Relaxed crystal structures

Co8RuS8 (Fm-3m), relaxed in r2SCAN:
{"group": "Fm-3m", "cell": {"a": 9.825}, "sites": [["Co", "32f", 0.3748, 0.3748, 0.3748], ["Ru", "4a", 0, 0, 0], ["S", "8c", 0.25, 0.25, 0.25], ["S", "24e", 0.2403, 0, 0]]}

AgCo8S8 (Fm-3m), relaxed in r2SCAN:
{"group": "Fm-3m", "cell": {"a": 10.172}, "sites": [["Co", "32f", 0.3734, 0.3734, 0.3734], ["Ag", "4a", 0, 0, 0], ["S", "8c", 0.25, 0.25, 0.25], ["S", "24e", 0.257, 0, 0]]}

Ni8VS8 (Fm-3m), relaxed in r2SCAN:
{"group": "Fm-3m", "cell": {"a": 9.974}, "sites": [["Ni", "32f", 0.3741, 0.3741, 0.3741], ["V", "4a", 0, 0, 0], ["S", "8c", 0.25, 0.25, 0.25], ["S", "24e", 0.2399, 0, 0]]}

Ni8MnS8 (Fm-3m), relaxed in r2SCAN:
{"group": "Fm-3m", "cell": {"a": 10.096}, "sites": [["Ni", "32f", 0.3725, 0.3725, 0.3725], ["Mn", "4a", 0, 0, 0], ["S", "8c", 0.25, 0.25, 0.25], ["S", "24e", 0.2472, 0, 0]]}

Ni8FeS8 (Fm-3m), relaxed in r2SCAN:
{"group": "Fm-3m", "cell": {"a": 9.997}, "sites": [["Ni", "32f", 0.3734, 0.3734, 0.3734], ["Fe", "4a", 0, 0, 0], ["S", "8c", 0.25, 0.25, 0.25], ["S", "24e", 0.2424, 0, 0]]}

NaCo8S8 (Fm-3m), relaxed in r2SCAN:
{"group": "Fm-3m", "cell": {"a": 10.716}, "sites": [["Co", "32f", 0.372, 0.372, 0.372], ["Na", "4a", 0, 0, 0], ["S", "8c", 0.25, 0.25, 0.25], ["S", "24e", 0.2589, 0, 0]]}
